Relaxed structures from a DFT study of a single Cu adatom on Cu(100) under 1.5% of biaxial compression

They can include metastable forms and reference structures, such as a clean host or a free molecule. Learned potentials proposed many of the starting structures, and made any amorphous part.

A clean slab (Cu80), relaxed in r2SCAN+rVV10 with the first 32 atoms held:
80
Lattice="9.9198 0 0 0 9.9198 0 0 0 22.6" pbc="T T F"
Cu 0 0 2
Cu 2.48 0 2
Cu 4.96 0 2
Cu 7.44 0 2
Cu 0 2.48 2
Cu 2.48 2.48 2
Cu 4.96 2.48 2
Cu 7.44 2.48 2
Cu 0 4.96 2
Cu 2.48 4.96 2
Cu 4.96 4.96 2
Cu 7.44 4.96 2
Cu 0 7.44 2
Cu 2.48 7.44 2
Cu 4.96 7.44 2
Cu 7.44 7.44 2
Cu 1.24 1.24 3.78
Cu 3.72 1.24 3.78
Cu 6.2 1.24 3.78
Cu 8.68 1.24 3.78
Cu 1.24 3.72 3.78
Cu 3.72 3.72 3.78
Cu 6.2 3.72 3.78
Cu 8.68 3.72 3.78
Cu 1.24 6.2 3.78
Cu 3.72 6.2 3.78
Cu 6.2 6.2 3.78
Cu 8.68 6.2 3.78
Cu 1.24 8.68 3.78
Cu 3.72 8.68 3.78
Cu 6.2 8.68 3.78
Cu 8.68 8.68 3.78
Cu 0 0 5.602
Cu 2.48 0 5.602
Cu 4.96 0 5.602
Cu 7.44 0 5.602
Cu 0 2.48 5.602
Cu 2.48 2.48 5.602
Cu 4.96 2.48 5.602
Cu 7.44 2.48 5.602
Cu 0 4.96 5.602
Cu 2.48 4.96 5.602
Cu 4.96 4.96 5.602
Cu 7.44 4.96 5.602
Cu 0 7.44 5.602
Cu 2.48 7.44 5.602
Cu 4.96 7.44 5.602
Cu 7.44 7.44 5.602
Cu 1.24 1.24 7.425
Cu 3.72 1.24 7.425
Cu 6.2 1.24 7.425
Cu 8.68 1.24 7.425
Cu 1.24 3.72 7.425
Cu 3.72 3.72 7.425
Cu 6.2 3.72 7.425
Cu 8.68 3.72 7.425
Cu 1.24 6.2 7.425
Cu 3.72 6.2 7.425
Cu 6.2 6.2 7.425
Cu 8.68 6.2 7.425
Cu 1.24 8.68 7.425
Cu 3.72 8.68 7.425
Cu 6.2 8.68 7.425
Cu 8.68 8.68 7.425
Cu 0 0 9.192
Cu 2.48 0 9.192
Cu 4.96 0 9.192
Cu 7.44 0 9.192
Cu 0 2.48 9.192
Cu 2.48 2.48 9.192
Cu 4.96 2.48 9.192
Cu 7.44 2.48 9.192
Cu 0 4.96 9.192
Cu 2.48 4.96 9.192
Cu 4.96 4.96 9.192
Cu 7.44 4.96 9.192
Cu 0 7.44 9.192
Cu 2.48 7.44 9.192
Cu 4.96 7.44 9.192
Cu 7.44 7.44 9.192

A clean slab (Cu80), relaxed in PBEsol with the first 32 atoms held:
80
Lattice="9.9288 0 0 0 9.9288 0 0 0 22.6203" pbc="T T F"
Cu 0 0 2.002
Cu 2.482 0 2.002
Cu 4.964 0 2.002
Cu 7.447 0 2.002
Cu 0 2.482 2.002
Cu 2.482 2.482 2.002
Cu 4.964 2.482 2.002
Cu 7.447 2.482 2.002
Cu 0 4.964 2.002
Cu 2.482 4.964 2.002
Cu 4.964 4.964 2.002
Cu 7.447 4.964 2.002
Cu 0 7.447 2.002
Cu 2.482 7.447 2.002
Cu 4.964 7.447 2.002
Cu 7.447 7.447 2.002
Cu 1.241 1.241 3.784
Cu 3.723 1.241 3.784
Cu 6.205 1.241 3.784
Cu 8.688 1.241 3.784
Cu 1.241 3.723 3.784
Cu 3.723 3.723 3.784
Cu 6.205 3.723 3.784
Cu 8.688 3.723 3.784
Cu 1.241 6.205 3.784
Cu 3.723 6.205 3.784
Cu 6.205 6.205 3.784
Cu 8.688 6.205 3.784
Cu 1.241 8.688 3.784
Cu 3.723 8.688 3.784
Cu 6.205 8.688 3.784
Cu 8.688 8.688 3.784
Cu 0 0 5.605
Cu 2.482 0 5.605
Cu 4.964 0 5.605
Cu 7.447 0 5.605
Cu 0 2.482 5.605
Cu 2.482 2.482 5.605
Cu 4.964 2.482 5.605
Cu 7.447 2.482 5.605
Cu 0 4.964 5.605
Cu 2.482 4.964 5.605
Cu 4.964 4.964 5.605
Cu 7.447 4.964 5.605
Cu 0 7.447 5.605
Cu 2.482 7.447 5.605
Cu 4.964 7.447 5.605
Cu 7.447 7.447 5.605
Cu 1.241 1.241 7.427
Cu 3.723 1.241 7.427
Cu 6.205 1.241 7.427
Cu 8.688 1.241 7.427
Cu 1.241 3.723 7.427
Cu 3.723 3.723 7.427
Cu 6.205 3.723 7.427
Cu 8.688 3.723 7.427
Cu 1.241 6.205 7.427
Cu 3.723 6.205 7.427
Cu 6.205 6.205 7.427
Cu 8.688 6.205 7.427
Cu 1.241 8.688 7.427
Cu 3.723 8.688 7.427
Cu 6.205 8.688 7.427
Cu 8.688 8.688 7.427
Cu 0 0 9.192
Cu 2.482 0 9.192
Cu 4.964 0 9.192
Cu 7.447 0 9.192
Cu 0 2.482 9.192
Cu 2.482 2.482 9.192
Cu 4.964 2.482 9.192
Cu 7.447 2.482 9.192
Cu 0 4.964 9.192
Cu 2.482 4.964 9.192
Cu 4.964 4.964 9.192
Cu 7.447 4.964 9.192
Cu 0 7.447 9.192
Cu 2.482 7.447 9.192
Cu 4.964 7.447 9.192
Cu 7.447 7.447 9.192

A clean slab (Cu80), relaxed in RPBE with the first 32 atoms held:
80
Lattice="10.2333 0 0 0 10.2333 0 0 0 23.3142" pbc="T T F"
Cu 0 0 2.063
Cu 2.558 0 2.063
Cu 5.117 0 2.063
Cu 7.675 0 2.063
Cu 0 2.558 2.063
Cu 2.558 2.558 2.063
Cu 5.117 2.558 2.063
Cu 7.675 2.558 2.063
Cu 0 5.117 2.063
Cu 2.558 5.117 2.063
Cu 5.117 5.117 2.063
Cu 7.675 5.117 2.063
Cu 0 7.675 2.063
Cu 2.558 7.675 2.063
Cu 5.117 7.675 2.063
Cu 7.675 7.675 2.063
Cu 1.279 1.279 3.9
Cu 3.837 1.279 3.9
Cu 6.396 1.279 3.9
Cu 8.954 1.279 3.9
Cu 1.279 3.837 3.9
Cu 3.837 3.837 3.9
Cu 6.396 3.837 3.9
Cu 8.954 3.837 3.9
Cu 1.279 6.396 3.9
Cu 3.837 6.396 3.9
Cu 6.396 6.396 3.9
Cu 8.954 6.396 3.9
Cu 1.279 8.954 3.9
Cu 3.837 8.954 3.9
Cu 6.396 8.954 3.9
Cu 8.954 8.954 3.9
Cu 0 0 5.775
Cu 2.558 0 5.775
Cu 5.117 0 5.775
Cu 7.675 0 5.775
Cu 0 2.558 5.775
Cu 2.558 2.558 5.775
Cu 5.117 2.558 5.775
Cu 7.675 2.558 5.775
Cu 0 5.117 5.775
Cu 2.558 5.117 5.775
Cu 5.117 5.117 5.775
Cu 7.675 5.117 5.775
Cu 0 7.675 5.775
Cu 2.558 7.675 5.775
Cu 5.117 7.675 5.775
Cu 7.675 7.675 5.775
Cu 1.279 1.279 7.651
Cu 3.837 1.279 7.651
Cu 6.396 1.279 7.651
Cu 8.954 1.279 7.651
Cu 1.279 3.837 7.651
Cu 3.837 3.837 7.651
Cu 6.396 3.837 7.651
Cu 8.954 3.837 7.651
Cu 1.279 6.396 7.651
Cu 3.837 6.396 7.651
Cu 6.396 6.396 7.651
Cu 8.954 6.396 7.651
Cu 1.279 8.954 7.651
Cu 3.837 8.954 7.651
Cu 6.396 8.954 7.651
Cu 8.954 8.954 7.651
Cu 0 0 9.465
Cu 2.558 0 9.465
Cu 5.117 0 9.465
Cu 7.675 0 9.465
Cu 0 2.558 9.465
Cu 2.558 2.558 9.465
Cu 5.117 2.558 9.465
Cu 7.675 2.558 9.465
Cu 0 5.117 9.465
Cu 2.558 5.117 9.465
Cu 5.117 5.117 9.465
Cu 7.675 5.117 9.465
Cu 0 7.675 9.465
Cu 2.558 7.675 9.465
Cu 5.117 7.675 9.465
Cu 7.675 7.675 9.465
